Relaxed surfaces of NaSnP (P63mc)

Miller indices refer to the conventional cell with roughly a = 3.9 Å, c = 11.6 Å. A slab's termination, or an adsorbate's site, needn't be the most stable one. Unless it was free, the lattice is the bulk crystal's, which may come from another functional.

A (0001) slab (2 Na, 2 P and 2 Sn atoms), relaxed in r2SCAN+rVV10 with the first 3 atoms held:
6
Lattice="3.8871 0 0 -1.9436 3.3664 0 0 0 23.793" pbc="T T F"
P 0 2.244 9.308
Sn 0 0 10.621
Na 0 2.244 13.172
Na 1.944 1.122 7.544
P 1.944 1.122 14.86
Sn 0 0 16.2

A (10-10) slab (10 Na, 10 P and 10 Sn atoms), relaxed in r2SCAN+rVV10:
30
Lattice="3.8871 0 0 0 11.5246 0 0 0 31.6518" pbc="T T F"
Sn 0 8.946 7.813
P 1.944 7.397 8.431
Na 1.944 0.31 8.597
P 0 2.116 9.549
Na 0 5.356 9.493
Sn 1.944 8.887 10.673
Sn 1.944 3.108 10.866
Na 0 0.094 11.755
P 0 7.548 11.771
Na 1.944 5.603 12.949
P 1.944 1.771 13.133
Sn 0 8.871 14.025
Sn 0 3.069 14.251
P 1.944 7.544 15.131
Na 1.944 11.41 15.316
Na 0 5.648 16.336
P 0 1.782 16.521
Sn 1.944 8.831 17.401
Sn 1.944 3.108 17.626
P 0 7.534 18.519
Na 0 11.366 18.703
P 1.944 1.786 19.881
Na 1.944 5.857 19.897
Sn 0 8.87 20.786
Sn 0 3.125 20.979
P 1.944 7.878 22.102
Na 1.944 11.118 22.159
Na 0 6.072 23.055
P 0 1.634 23.221
Sn 1.944 3.184 23.839

A (0001) slab (4 Na, 4 P and 4 Sn atoms), relaxed in r2SCAN+rVV10 with the first 4 atoms held:
12
Lattice="3.8871 0 0 0 6.7327 0 0 0 26.3446" pbc="T T F"
Na 0 2.244 13.172
Na 1.944 5.611 13.172
P 1.944 1.122 15.071
P 0 4.488 15.071
Na 1.944 1.151 7.828
P 1.944 5.619 9.399
P 0 2.238 9.46
Sn 1.944 3.41 10.698
Sn 0 6.698 10.738
Sn 1.944 3.344 16.333
Sn 0 0.032 16.412
Na 0 4.473 18.467

A (10-13) slab (10 Na, 10 P and 10 Sn atoms), relaxed in r2SCAN+rVV10 with the first 12 atoms held:
30
Lattice="3.8871 0 0 1.9436 15.3235 0 0 0 26.6561" pbc="T T F"
Sn 1.944 13.245 11.651
Na 1.944 0.58 12.488
P 1.944 10.779 12.474
P 3.887 2.747 12.896
Sn 1.944 4.474 12.917
Na 1.944 7.872 12.91
Sn 3.887 11.027 14.183
P 3.887 8.56 15.005
Na 1.944 13.685 15.02
P 1.944 0.529 15.427
Sn 3.887 2.255 15.448
Na 3.887 5.654 15.442
P 3.887 6.139 7.439
Na 1.944 3.492 7.463
Sn 1.944 7.819 7.596
P 3.887 0.953 7.778
Na 1.944 13.469 7.838
Sn 1.944 0.445 9.408
P 3.887 13.067 9.884
Na 3.887 2.75 10.15
Sn 3.887 6.552 10.088
P 1.944 4.843 10.346
Na 3.887 10.12 10.322
Sn 1.944 8.778 16.755
P 1.944 6.209 17.609
Na 1.944 3.204 17.817
Na 3.887 11.459 17.935
P 1.944 13.507 17.916
Sn 3.887 15.135 17.984
Sn 3.887 7.236 19.012

A (10-12) slab (10 Na, 10 P and 10 Sn atoms), relaxed in r2SCAN+rVV10 with the first 12 atoms held:
30
Lattice="3.8871 0 0 0 13.3472 0 0 0 29.3535" pbc="T T F"
Na 0 7.623 12.573
Sn 0 4.288 13.223
Sn 1.944 10.961 13.223
Na 0 0.383 13.542
P 1.944 2.588 13.53
P 1.944 8.696 14.499
Na 1.944 5.925 15.479
Sn 1.944 2.589 16.13
Sn 0 9.263 16.13
P 0 0.89 16.437
Na 1.944 12.032 16.448
P 0 6.998 17.406
Sn 0 5.947 7.149
P 1.944 4.301 7.552
Na 0 1.825 7.965
P 1.944 12.925 8.853
Na 1.944 10.146 9.436
Sn 1.944 5.568 9.975
Sn 0 12.854 10.552
P 0 3.985 10.652
Na 1.944 1.905 10.796
P 0 10.368 11.578
Na 0 4.247 18.017
Sn 0 0.89 19.02
Sn 1.944 7.42 19.115
Na 0 10.491 19.363
P 1.944 12.655 19.617
P 1.944 4.96 20.211
Sn 0 3.599 21.084
Na 1.944 1.097 21.733

A (0001) slab (6 Na, 6 P and 6 Sn atoms), relaxed in r2SCAN+rVV10 with the first 6 atoms held:
18
Lattice="6.7327 0 0 3.3664 5.8307 0 0 0 26.3446" pbc="T T F"
Na 2.244 0 13.172
Na 5.611 1.944 13.172
Na 2.244 3.887 13.172
P 4.488 0 15.071
P 1.122 1.944 15.071
P 4.488 3.887 15.071
Na 4.488 0 7.643
Na 1.122 1.944 7.643
P 5.599 1.964 9.22
P 2.268 3.887 9.22
P 5.599 5.81 9.22
Sn 6.727 0.01 10.54
Sn 3.361 1.934 10.54
Sn 6.744 3.887 10.54
Sn 6.72 0.023 16.391
Sn 3.353 1.921 16.391
Sn 6.759 3.887 16.391
Na 4.488 3.887 18.49
